Relaxed structures from a DFT study of these cases:
- an N dangling bond (backed by three Ga) with O in place of the N near the interface of Al2O3 on GaN(0001)
- an N dangling bond (backed by three Ga) near the interface of Al2O3 on GaN(0001)

They can include metastable forms and reference structures, such as a clean host or a free molecule. Learned potentials proposed many of the starting structures, and made any amorphous part.

A periodic cell (Al52Ga75H3N74O80), relaxed in r2SCAN:
284
Lattice="11.4785 0 0 -0.4415 11.47 0 -0.3313 -0.3754 23.6772" pbc="T T T"
N 7.856 5.501 0.043
N 0.802 10.07 0.038
N 8.743 2.461 0.112
N 2.52 4.028 0.082
N 10.961 4.802 0.128
N 6.536 0.171 0.232
N 0.339 1.687 0.189
N 4.725 6.271 0.168
N 6.962 8.555 0.153
N 3.891 9.357 0.19
N 10.057 7.827 0.292
N 9.157 10.888 0.283
O 1.678 7.061 0.386
Ga 5.159 1.487 0.675
Ga 2.158 2.204 0.703
Ga 7.353 3.74 0.676
Ga 2.544 10.632 0.748
Ga 8.301 0.733 0.85
Ga 10.478 3.013 0.77
Ga 4.31 4.471 0.756
Ga 1.223 5.251 0.816
Ga 9.571 6.005 0.808
Ga 6.546 6.753 0.773
Ga 3.469 7.574 0.825
Ga 0.345 8.354 0.84
Ga 5.664 9.825 0.828
Ga 10.97 11.333 0.797
Ga 8.688 9.082 0.886
N 5.185 1.445 2.665
N 2.112 2.206 2.673
N 10.502 2.974 2.72
N 7.395 3.73 2.676
N 4.306 4.492 2.717
N 6.527 6.788 2.732
N 2.539 10.625 2.711
N 10.954 11.377 2.739
N 8.288 0.693 2.776
N 1.225 5.26 2.755
N 9.611 6.017 2.757
N 3.439 7.567 2.762
N 0.349 8.336 2.775
N 8.722 9.092 2.807
N 5.647 9.857 2.763
Ga 3.432 0.939 3.344
Ga 5.64 3.217 3.336
Ga 6.507 0.188 3.368
Ga 0.353 1.7 3.36
Ga 8.726 2.486 3.371
Ga 2.548 3.977 3.368
Ga 10.939 4.75 3.394
Ga 7.838 5.5 3.363
Ga 4.761 6.275 3.364
Ga 1.671 7.046 3.388
Ga 10.056 7.804 3.396
Ga 6.955 8.57 3.406
Ga 3.868 9.361 3.377
Ga 0.795 10.115 3.407
Ga 9.179 10.886 3.398
N 6.517 0.182 5.317
N 3.423 0.936 5.303
N 0.347 1.692 5.318
N 8.74 2.47 5.327
N 5.643 3.224 5.296
N 2.54 3.982 5.324
N 10.941 4.748 5.346
N 7.847 5.516 5.314
N 4.758 6.289 5.316
N 1.663 7.042 5.34
N 10.061 7.806 5.344
N 6.965 8.587 5.348
N 3.866 9.357 5.326
N 0.783 10.106 5.349
N 9.184 10.881 5.346
Ga 4.315 4.498 5.931
Ga 11.39 -0.084 5.995
Ga 8.288 0.681 5.964
Ga 5.185 1.447 5.951
Ga 2.103 2.2 5.977
Ga 10.508 2.961 5.983
Ga 7.406 3.736 5.955
Ga 1.224 5.261 5.99
Ga 9.609 6.023 5.97
Ga 6.53 6.795 5.954
Ga 3.43 7.566 5.953
Ga 0.344 8.319 5.989
Ga 8.745 9.091 5.977
Ga 5.634 9.87 5.962
Ga 2.544 10.63 5.978
N 8.292 0.668 7.916
N 5.174 1.449 7.897
N 2.095 2.198 7.937
N 10.518 2.95 7.943
N 7.414 3.738 7.905
N 4.313 4.51 7.873
N 9.606 6.019 7.919
N 6.541 6.813 7.897
N 3.425 7.573 7.902
N 0.346 8.311 7.942
N 8.765 9.09 7.926
N 5.631 9.881 7.908
N 2.532 10.628 7.925
N -0.075 -0.097 7.95
N 1.216 5.259 7.961
Ga 8.737 2.45 8.545
Ga 5.634 3.232 8.508
Ga 2.571 3.977 8.544
Ga 4.768 6.3 8.491
Ga 6.977 8.616 8.518
Ga 3.863 9.362 8.541
Ga 6.511 0.202 8.558
Ga 3.423 0.93 8.586
Ga 0.348 1.667 8.632
Ga 10.904 4.747 8.581
Ga 7.842 5.527 8.56
Ga 1.676 7.055 8.578
Ga 10.065 7.787 8.587
Ga 0.79 10.082 8.614
Ga 9.193 10.879 8.58
N 5.631 3.254 10.434
N 4.78 6.321 10.413
N 6.988 8.666 10.449
N 6.486 0.251 10.505
N 3.399 0.925 10.54
N 8.74 2.452 10.482
N 2.6 3.975 10.505
N 7.814 5.533 10.522
N 10.069 7.753 10.541
N 3.853 9.376 10.481
N 9.217 10.887 10.527
N 0.345 1.635 10.628
N 10.876 4.743 10.556
N 1.697 7.029 10.561
N 0.801 10.019 10.579
Ga 1.224 5.216 11.005
Ga 10.475 2.927 11.144
Ga 7.392 3.719 11.052
Ga 4.376 4.558 11.07
Ga 6.51 6.869 11.072
Ga 3.489 7.588 11.088
Ga 8.773 9.11 11.093
Ga 5.632 9.924 11.062
Ga 8.279 0.668 11.18
Ga 5.145 1.521 11.172
Ga 2.123 2.213 11.204
Ga 2.538 10.612 11.208
Ga 9.535 6.02 11.276
Ga 0.339 8.237 11.254
Ga -0.511 11.27 11.299
H 8.311 0.613 12.713
O 1.105 5.032 12.836
O 6.583 7.388 12.835
O 4.787 1.94 12.948
O 7.317 3.37 12.876
O 4.773 4.782 12.914
O 3.881 7.512 12.889
O 9.075 8.965 12.922
O 5.336 10.001 12.878
O 1.836 2.456 13.042
O 10.397 3.005 13.082
O 9.034 6.133 13.135
O -0.248 10.71 13.094
O 2.558 10.838 13.092
O 0.226 7.856 13.163
Al 5.605 3.313 13.744
Al 8.142 7.675 13.663
Al 0.512 3.593 13.791
Al 5.296 8.388 13.807
Al 8.729 2.905 13.885
Al 4.029 6.07 13.917
Al 0.84 6.381 13.938
Al 4.167 10.901 13.939
Al 10.571 9.203 14.07
Al 1.134 11.142 14.304
Al 2.85 2.403 14.519
O 8.655 1.334 14.752
O -0.287 5.234 14.827
O 2.429 6.202 14.76
Al 9.342 5.739 14.914
O 6.967 8.625 14.853
O 5.538 0.474 15.012
O 4.121 3.603 14.994
O 4.251 9.426 14.974
O 5.083 6.861 15.062
O 9.651 7.627 15.102
O 3.048 0.749 15.217
O 0.42 0.788 15.173
O 6.651 2.982 15.227
O 8.977 4.02 15.185
O 0.714 9.629 15.232
O 9.443 10.248 15.217
Al 10.147 0.504 15.368
O 1.364 3.148 15.358
Al 7.026 1.179 15.592
O 7.529 5.945 15.651
Al 7.961 9.644 15.943
Al 6.502 7.322 16.125
Al 7.462 4.225 16.289
Al 4.501 0.847 16.5
Al 2.423 6.5 16.507
Al 0.629 1.978 16.633
Al -0.157 5.071 16.632
O 7.255 11.097 16.561
Al 4.344 3.969 16.723
Al 4.072 9.167 16.664
O 10.328 1.443 16.842
O 2.59 8.224 16.848
O 0.746 6.508 16.893
Al 0.978 9.105 16.89
O 9.731 5.829 16.959
Al 9.623 7.615 17.021
O 7.972 8.275 17.083
O 6.149 1.447 17.208
O 3.815 2.374 17.28
O 5.331 8.063 17.348
O 5.922 4.529 17.367
O 3.229 5.22 17.411
O 10.768 8.909 17.435
O -0.01 3.557 17.505
O 3.978 10.762 17.463
O 8.503 3.825 17.774
Al 9.561 2.463 18.026
Al 7.146 0.374 18.081
O 1.511 1.395 18.117
O 1.556 9.862 18.475
Al 9.061 5.367 18.697
O 8.493 1.194 18.761
Al 3.293 2.325 18.966
O 9.697 7.229 19.002
Al 5.073 7.684 19.062
Al 10.267 9.307 19.118
Al 1.528 -0.017 19.21
Al 5.89 4.643 19.195
O 2.13 3.682 19.343
O 5.905 10.804 19.257
O -0.634 11.025 19.31
Al 0.308 3.476 19.385
O 10.71 4.967 19.442
Al 2.927 5.326 19.372
O 4.649 6.018 19.416
O 3.75 8.821 19.422
O 8.678 10.127 19.36
Al 4.09 10.661 19.364
O 10.563 2.203 19.503
O 1.675 6.649 19.452
O 3.392 0.611 19.607
Al 1.945 8.451 19.648
Al 9.86 0.507 19.681
O 4.805 3.276 19.671
O 7.533 5.211 19.708
Al -0.193 6.671 19.822
O 6.498 8.099 19.94
Al 7.109 9.694 19.87
O 0.112 8.508 20.08
O 1.573 -0.274 21.144
O 6.73 2.1 21.349
O 0.533 3.627 21.312
O 3.05 5.132 21.288
O 3.979 10.63 21.333
O 9.32 0.634 21.415
O 5.8 4.782 21.54
O 2.044 8.669 21.458
O 3.397 2.295 21.56
Al 5.233 2.95 21.554
O 8.965 3.864 21.589
O 10.769 6.319 21.551
O 7.237 9.763 21.641
Al 3.16 0.464 21.677
Al 7.599 5.135 21.65
O 8.018 6.925 21.733
O 4.828 7.648 21.747
O 10.025 9.264 21.744
Al 0.479 9.582 21.761
Al 8.347 2.14 21.899
Al 2.229 3.658 21.867
Al 10.612 4.532 21.92
Al 6.629 8.072 21.889
Al 4.465 5.904 21.981
Al 3.66 9.007 22.01
Al 9.63 7.527 22.142
Al 8.764 10.48 22.141
H -0.013 1.291 22.845
H 6.238 -0.233 22.888
N 3.089 0.517 23.655
N 5.257 2.87 23.654

A periodic cell (Al52Ga75H3N74O80, charge +2), relaxed in r2SCAN:
284
Lattice="11.4785 0 0 -0.4415 11.47 0 -0.3313 -0.3754 23.6772" pbc="T T T"
N 0.802 10.071 0.043
N 8.741 2.465 0.116
N 2.521 4.027 0.073
N 10.959 4.804 0.122
N 7.855 5.502 0.052
N 6.534 0.172 0.234
N 0.337 1.689 0.189
N 4.727 6.27 0.172
N 6.963 8.555 0.159
N 3.89 9.357 0.187
N 10.053 7.83 0.299
N 9.155 10.893 0.285
O 1.677 7.062 0.397
Ga 5.154 1.488 0.664
Ga 2.157 2.207 0.688
Ga 7.349 3.743 0.668
Ga 4.306 4.472 0.745
Ga 2.542 10.632 0.736
Ga 8.299 0.736 0.842
Ga 10.478 3.018 0.758
Ga 1.222 5.251 0.799
Ga 9.57 6.008 0.799
Ga 6.544 6.755 0.767
Ga 3.468 7.575 0.814
Ga 0.343 8.355 0.832
Ga 5.661 9.826 0.817
Ga 10.969 11.334 0.787
Ga 8.686 9.088 0.879
N 5.186 1.442 2.666
N 2.114 2.204 2.67
N 10.505 2.974 2.719
N 7.397 3.73 2.679
N 4.306 4.491 2.715
N 6.53 6.787 2.734
N 2.541 10.622 2.71
N 10.957 11.376 2.738
N 8.289 0.693 2.776
N 1.228 5.258 2.75
N 9.614 6.016 2.757
N 3.441 7.565 2.761
N 0.351 8.334 2.777
N 8.724 9.092 2.809
N 5.648 9.856 2.761
Ga 3.433 0.935 3.336
Ga 5.644 3.213 3.328
Ga 6.511 0.185 3.362
Ga 0.357 1.697 3.353
Ga 8.732 2.484 3.365
Ga 2.55 3.972 3.36
Ga 10.944 4.747 3.387
Ga 7.844 5.498 3.357
Ga 4.765 6.271 3.356
Ga 1.674 7.042 3.379
Ga 10.06 7.803 3.39
Ga 6.959 8.568 3.4
Ga 3.872 9.356 3.37
Ga 0.797 10.112 3.401
Ga 9.184 10.885 3.392
N 6.521 0.181 5.315
N 3.424 0.935 5.301
N 0.349 1.692 5.316
N 8.744 2.469 5.325
N 5.646 3.223 5.293
N 2.541 3.981 5.321
N 10.943 4.747 5.343
N 7.85 5.516 5.312
N 4.761 6.289 5.312
N 1.664 7.04 5.338
N 10.063 7.806 5.343
N 6.968 8.587 5.346
N 3.868 9.356 5.324
N 0.785 10.105 5.348
N 9.188 10.881 5.344
Ga 5.184 1.448 5.946
Ga 4.314 4.5 5.928
Ga 11.391 -0.081 5.996
Ga 8.289 0.683 5.962
Ga 2.103 2.201 5.978
Ga 10.509 2.963 5.983
Ga 7.407 3.739 5.953
Ga 1.224 5.262 5.99
Ga 9.61 6.025 5.971
Ga 6.53 6.797 5.952
Ga 3.429 7.567 5.951
Ga 0.344 8.321 5.99
Ga 8.745 9.094 5.976
Ga 5.634 9.871 5.959
Ga 2.543 10.63 5.976
N -0.067 -0.101 7.949
N 8.301 0.663 7.913
N 5.18 1.444 7.89
N 2.102 2.194 7.936
N 10.527 2.945 7.942
N 7.422 3.733 7.9
N 4.32 4.506 7.869
N 9.613 6.015 7.918
N 6.548 6.809 7.894
N 3.431 7.567 7.898
N 0.353 8.306 7.941
N 8.772 9.086 7.924
N 5.637 9.876 7.904
N 2.537 10.623 7.923
N 1.223 5.254 7.958
Ga 5.645 3.226 8.508
Ga 4.777 6.293 8.496
Ga 6.987 8.609 8.525
Ga 3.871 9.354 8.545
Ga 6.521 0.196 8.559
Ga 3.432 0.922 8.591
Ga 0.357 1.661 8.644
Ga 8.747 2.444 8.55
Ga 2.58 3.971 8.552
Ga 10.913 4.741 8.591
Ga 7.852 5.521 8.569
Ga 1.685 7.048 8.585
Ga 10.074 7.779 8.598
Ga 0.797 10.074 8.625
Ga 9.204 10.872 8.588
N 5.64 3.25 10.426
N 4.79 6.316 10.411
N 6.994 8.666 10.448
N 6.498 0.247 10.497
N 3.407 0.919 10.536
N 8.751 2.443 10.481
N 2.61 3.972 10.504
N 7.821 5.53 10.522
N 10.076 7.747 10.543
N 3.86 9.371 10.476
N 9.231 10.88 10.527
N 0.354 1.63 10.628
N 10.882 4.739 10.556
N 1.705 7.026 10.558
N 0.808 10.011 10.58
Ga 1.229 5.214 11.018
Ga 7.399 3.718 11.059
Ga 4.382 4.554 11.083
Ga 6.515 6.869 11.09
Ga 3.493 7.588 11.099
Ga 8.776 9.109 11.112
Ga 5.635 9.925 11.077
Ga 8.284 0.668 11.19
Ga 5.151 1.52 11.176
Ga 2.13 2.211 11.217
Ga 10.482 2.926 11.164
Ga 2.541 10.609 11.223
Ga 9.54 6.018 11.299
Ga 0.342 8.233 11.276
Ga -0.504 11.271 11.323
H 8.326 0.572 12.719
O 1.111 5.034 12.839
O 6.598 7.397 12.839
O 4.794 1.938 12.939
O 7.327 3.355 12.869
O 4.796 4.783 12.909
O 3.901 7.514 12.886
O 9.087 8.961 12.926
O 5.332 10.015 12.879
O 1.843 2.456 13.04
O 10.403 3.007 13.084
O 9.044 6.129 13.139
O -0.24 10.711 13.101
O 2.557 10.826 13.087
O 0.235 7.848 13.16
Al 8.154 7.675 13.686
Al 5.614 3.305 13.753
Al 0.518 3.6 13.806
Al 5.307 8.404 13.822
Al 8.732 2.909 13.901
Al 4.053 6.072 13.918
Al 0.857 6.383 13.954
Al 4.159 10.921 13.956
Al 10.578 9.199 14.096
Al 1.142 11.126 14.328
Al 2.855 2.392 14.521
O 8.67 1.328 14.741
O -0.268 5.227 14.833
O 2.455 6.193 14.751
Al 9.359 5.739 14.928
O 6.974 8.637 14.855
O 5.558 0.487 15.01
O 4.134 3.592 14.984
O 4.262 9.44 14.977
O 5.096 6.871 15.064
O 9.653 7.632 15.099
O 3.078 0.724 15.193
O 0.441 0.772 15.206
O 6.675 2.984 15.218
O 8.985 4.027 15.189
O 0.711 9.597 15.228
O 9.45 10.256 15.222
Al 10.162 0.513 15.383
O 1.382 3.137 15.352
Al 7.045 1.181 15.596
O 7.544 5.959 15.651
Al 7.966 9.656 15.949
Al 6.512 7.332 16.135
Al 7.465 4.236 16.286
Al 4.523 0.852 16.502
Al 2.454 6.518 16.494
Al 0.639 2.006 16.648
Al -0.123 5.117 16.644
O 7.266 11.11 16.569
Al 4.336 3.97 16.716
Al 4.091 9.184 16.67
O 10.331 1.505 16.829
O 0.753 6.601 16.82
O 2.626 8.23 16.848
Al 0.973 9.034 16.884
O 9.752 5.838 16.962
Al 9.616 7.62 17.033
O 7.971 8.284 17.086
O 6.161 1.462 17.208
O 3.812 2.372 17.266
O 5.915 4.537 17.35
O 3.211 5.215 17.406
O 5.343 8.073 17.354
O 10.754 8.916 17.435
O 0.065 3.611 17.512
O 3.993 10.775 17.471
O 8.5 3.841 17.775
Al 9.528 2.465 18.037
Al 7.14 0.377 18.087
O 1.527 1.413 18.132
O 1.55 9.844 18.465
Al 9.061 5.374 18.704
O 8.489 1.191 18.771
Al 3.272 2.315 18.947
O 9.69 7.223 19.007
Al 5.075 7.687 19.064
Al 10.275 9.327 19.112
Al 1.536 -0.027 19.198
Al 5.885 4.643 19.175
O 5.91 10.806 19.265
O -0.629 11.042 19.297
Al 0.311 3.484 19.383
O 2.139 3.683 19.375
Al 2.922 5.332 19.372
O 4.646 6.019 19.413
O 1.658 6.65 19.433
O 3.753 8.823 19.438
O 8.688 10.134 19.386
Al 4.098 10.662 19.371
O 10.557 2.217 19.49
O 10.7 4.967 19.47
O 3.393 0.606 19.612
Al 1.942 8.452 19.646
Al 9.867 0.517 19.688
O 4.807 3.274 19.66
O 7.523 5.213 19.706
Al -0.203 6.68 19.836
O 6.499 8.101 19.946
Al 7.113 9.695 19.875
O 0.104 8.516 20.086
O 1.573 -0.281 21.143
O 0.526 3.617 21.317
O 3.042 5.148 21.293
O 3.984 10.633 21.342
O 9.329 0.645 21.423
O 6.722 2.088 21.361
Al 5.227 2.949 21.524
O 2.04 8.659 21.461
O 3.406 2.294 21.569
O 8.954 3.866 21.592
O 5.796 4.776 21.55
Al 7.592 5.136 21.632
O 10.773 6.327 21.567
O 7.235 9.765 21.649
Al 3.161 0.464 21.662
O 8.016 6.922 21.741
Al 2.23 3.657 21.84
O 4.831 7.646 21.756
O 10.027 9.267 21.763
Al 0.478 9.579 21.754
Al 8.344 2.142 21.894
Al 10.606 4.535 21.899
Al 6.628 8.072 21.882
Al 4.466 5.904 21.975
Al 3.659 9.004 21.995
Al 9.626 7.531 22.142
Al 8.764 10.484 22.134
H -0.016 1.294 22.843
H 6.235 -0.231 22.888
N 3.087 0.516 23.657
N 5.258 2.868 23.663

A periodic cell (Al52Ga75H3N74O80, charge +1, net moment 1 μB), relaxed in r2SCAN:
284
Lattice="11.4785 0 0 -0.4415 11.47 0 -0.3313 -0.3754 23.6772" pbc="T T T"
N 7.853 5.501 0.047
N 0.8 10.07 0.04
N 8.741 2.462 0.113
N 2.519 4.028 0.08
N 10.959 4.803 0.126
N 6.534 0.171 0.233
N 0.337 1.687 0.189
N 4.724 6.27 0.169
N 6.961 8.554 0.156
N 3.889 9.357 0.189
N 10.054 7.828 0.295
N 9.155 10.89 0.285
O 1.676 7.061 0.393
Ga 5.156 1.487 0.669
Ga 2.156 2.205 0.695
Ga 7.35 3.74 0.671
Ga 2.542 10.632 0.741
Ga 8.299 0.733 0.845
Ga 10.477 3.015 0.763
Ga 4.308 4.471 0.75
Ga 1.221 5.25 0.808
Ga 9.569 6.006 0.803
Ga 6.544 6.753 0.769
Ga 3.467 7.574 0.819
Ga 0.343 8.354 0.835
Ga 5.662 9.825 0.822
Ga 10.968 11.333 0.791
Ga 8.686 9.084 0.882
N 5.184 1.443 2.666
N 2.111 2.204 2.672
N 10.502 2.974 2.72
N 7.395 3.73 2.678
N 4.305 4.491 2.717
N 6.527 6.787 2.733
N 2.539 10.624 2.711
N 10.954 11.376 2.739
N 8.287 0.693 2.776
N 1.225 5.259 2.753
N 9.611 6.016 2.757
N 3.439 7.566 2.762
N 0.349 8.335 2.776
N 8.722 9.091 2.808
N 5.646 9.857 2.762
Ga 3.431 0.937 3.339
Ga 5.64 3.215 3.33
Ga 6.508 0.186 3.364
Ga 0.353 1.698 3.355
Ga 8.727 2.485 3.366
Ga 2.548 3.975 3.363
Ga 10.939 4.748 3.389
Ga 7.839 5.499 3.358
Ga 4.762 6.273 3.359
Ga 1.671 7.044 3.382
Ga 10.057 7.803 3.391
Ga 6.955 8.569 3.401
Ga 3.868 9.358 3.372
Ga 0.794 10.114 3.403
Ga 9.18 10.885 3.393
N 6.517 0.182 5.316
N 3.422 0.936 5.302
N 0.346 1.692 5.317
N 8.74 2.469 5.326
N 5.642 3.223 5.294
N 2.538 3.982 5.323
N 10.94 4.747 5.344
N 7.847 5.516 5.313
N 4.757 6.289 5.314
N 1.661 7.041 5.339
N 10.06 7.806 5.343
N 6.965 8.587 5.346
N 3.865 9.357 5.325
N 0.782 10.106 5.348
N 9.184 10.881 5.344
Ga 5.183 1.448 5.948
Ga 4.312 4.499 5.929
Ga 11.388 -0.083 5.995
Ga 8.286 0.682 5.962
Ga 2.101 2.201 5.977
Ga 10.507 2.962 5.982
Ga 7.405 3.738 5.953
Ga 1.222 5.261 5.989
Ga 9.607 6.024 5.97
Ga 6.528 6.796 5.952
Ga 3.427 7.567 5.952
Ga 0.342 8.32 5.989
Ga 8.743 9.093 5.976
Ga 5.632 9.871 5.96
Ga 2.541 10.63 5.977
N -0.073 -0.098 7.949
N 8.294 0.666 7.914
N 5.175 1.447 7.893
N 2.096 2.196 7.937
N 10.52 2.948 7.942
N 7.416 3.736 7.901
N 4.314 4.508 7.871
N 9.608 6.017 7.918
N 6.542 6.811 7.895
N 3.426 7.57 7.9
N 0.347 8.309 7.941
N 8.766 9.088 7.924
N 5.632 9.879 7.905
N 2.533 10.626 7.924
N 1.217 5.257 7.96
Ga 8.741 2.447 8.548
Ga 5.638 3.229 8.508
Ga 2.573 3.974 8.549
Ga 4.771 6.296 8.494
Ga 6.981 8.612 8.521
Ga 3.865 9.358 8.544
Ga 6.514 0.199 8.559
Ga 3.425 0.926 8.59
Ga 0.351 1.664 8.639
Ga 10.907 4.744 8.587
Ga 7.845 5.523 8.565
Ga 1.678 7.051 8.582
Ga 10.068 7.783 8.593
Ga 0.791 10.078 8.62
Ga 9.197 10.875 8.585
N 5.633 3.252 10.429
N 4.783 6.319 10.412
N 6.989 8.666 10.448
N 6.489 0.248 10.5
N 3.4 0.923 10.539
N 8.743 2.448 10.481
N 2.603 3.973 10.505
N 7.816 5.532 10.521
N 10.071 7.75 10.542
N 3.854 9.373 10.479
N 9.221 10.884 10.526
N 0.348 1.633 10.628
N 10.876 4.742 10.556
N 1.699 7.028 10.56
N 0.803 10.015 10.579
Ga 1.224 5.215 11.012
Ga 7.393 3.719 11.056
Ga 4.377 4.556 11.077
Ga 6.51 6.869 11.081
Ga 3.489 7.587 11.094
Ga 8.772 9.11 11.102
Ga 5.631 9.924 11.07
Ga 8.279 0.668 11.186
Ga 5.147 1.521 11.174
Ga 2.124 2.212 11.214
Ga 10.476 2.927 11.154
Ga 2.537 10.611 11.216
Ga 9.535 6.019 11.288
Ga 0.338 8.236 11.266
Ga -0.51 11.271 11.31
H 8.313 0.595 12.717
O 1.105 5.033 12.838
O 6.589 7.393 12.837
O 4.791 1.94 12.942
O 7.319 3.365 12.873
O 4.781 4.783 12.912
O 3.888 7.512 12.888
O 9.079 8.963 12.923
O 5.332 10.006 12.879
O 1.837 2.457 13.044
O 10.396 3.006 13.082
O 9.037 6.131 13.136
O -0.246 10.71 13.096
O 2.556 10.834 13.089
O 0.229 7.853 13.162
Al 5.606 3.309 13.749
Al 8.146 7.675 13.674
Al 0.51 3.598 13.8
Al 5.299 8.394 13.815
Al 8.727 2.906 13.894
Al 4.037 6.07 13.919
Al 0.845 6.382 13.947
Al 4.162 10.908 13.947
Al 10.572 9.202 14.083
Al 1.135 11.138 14.314
Al 2.846 2.401 14.527
O 8.659 1.331 14.747
O -0.282 5.229 14.828
O 2.438 6.199 14.758
Al 9.346 5.738 14.921
O 6.968 8.63 14.854
O 5.543 0.48 15.011
O 4.124 3.599 14.989
O 4.253 9.431 14.976
O 5.087 6.866 15.062
O 9.651 7.629 15.1
O 3.056 0.739 15.207
O 0.425 0.783 15.184
O 6.66 2.982 15.223
O 8.98 4.021 15.188
O 0.711 9.619 15.23
O 9.443 10.25 15.219
Al 10.149 0.507 15.375
O 1.367 3.145 15.359
Al 7.031 1.179 15.594
O 7.533 5.95 15.648
Al 7.961 9.649 15.948
Al 6.505 7.326 16.13
Al 7.462 4.229 16.289
Al 4.508 0.849 16.501
Al 2.431 6.506 16.505
Al 0.628 1.986 16.641
Al -0.148 5.083 16.637
O 7.258 11.103 16.565
Al 4.34 3.97 16.721
Al 4.077 9.172 16.667
O 10.326 1.461 16.84
O 2.599 8.227 16.848
O 0.745 6.537 16.866
Al 0.975 9.086 16.889
O 9.735 5.832 16.958
Al 9.621 7.616 17.026
O 7.971 8.277 17.084
O 6.151 1.453 17.208
O 3.811 2.373 17.272
O 5.918 4.533 17.36
O 3.221 5.218 17.41
O 5.333 8.066 17.35
O 10.762 8.913 17.435
O 0.01 3.573 17.509
O 3.981 10.767 17.466
O 8.5 3.83 17.775
Al 9.548 2.464 18.032
Al 7.142 0.376 18.084
O 1.516 1.402 18.123
O 1.553 9.857 18.472
Al 9.059 5.37 18.7
O 8.49 1.194 18.767
Al 3.281 2.321 18.957
O 9.694 7.226 19.003
Al 5.072 7.685 19.063
Al 10.268 9.315 19.116
Al 1.529 -0.02 19.208
Al 5.886 4.643 19.187
O 5.905 10.805 19.26
O -0.634 11.031 19.306
Al 0.307 3.478 19.386
O 2.13 3.683 19.354
Al 2.923 5.328 19.372
O 4.646 6.018 19.416
O 1.667 6.65 19.444
O 3.749 8.822 19.428
O 8.679 10.129 19.37
Al 4.091 10.661 19.366
O 10.559 2.207 19.501
O 10.704 4.967 19.453
O 3.391 0.61 19.61
Al 1.942 8.451 19.648
Al 9.861 0.511 19.684
O 4.803 3.275 19.665
O 7.528 5.212 19.707
Al -0.197 6.674 19.827
O 6.497 8.1 19.943
Al 7.108 9.695 19.872
O 0.107 8.511 20.082
O 1.571 -0.276 21.145
O 0.529 3.623 21.315
O 3.045 5.138 21.291
O 3.98 10.631 21.337
O 9.322 0.637 21.419
O 6.725 2.095 21.354
Al 5.229 2.949 21.541
O 5.797 4.779 21.544
O 2.041 8.665 21.46
O 3.399 2.295 21.565
O 8.959 3.865 21.59
Al 7.595 5.135 21.642
O 10.769 6.322 21.557
O 7.235 9.763 21.645
Al 3.159 0.464 21.671
O 8.016 6.923 21.737
O 4.828 7.647 21.752
O 10.024 9.265 21.752
Al 0.477 9.58 21.758
Al 8.344 2.14 21.896
Al 2.228 3.657 21.858
Al 10.608 4.533 21.911
Al 6.627 8.072 21.886
Al 4.464 5.904 21.978
Al 3.658 9.006 22.004
Al 9.628 7.528 22.142
Al 8.762 10.481 22.139
H -0.015 1.292 22.845
H 6.236 -0.233 22.888
N 3.087 0.517 23.656
N 5.256 2.869 23.658
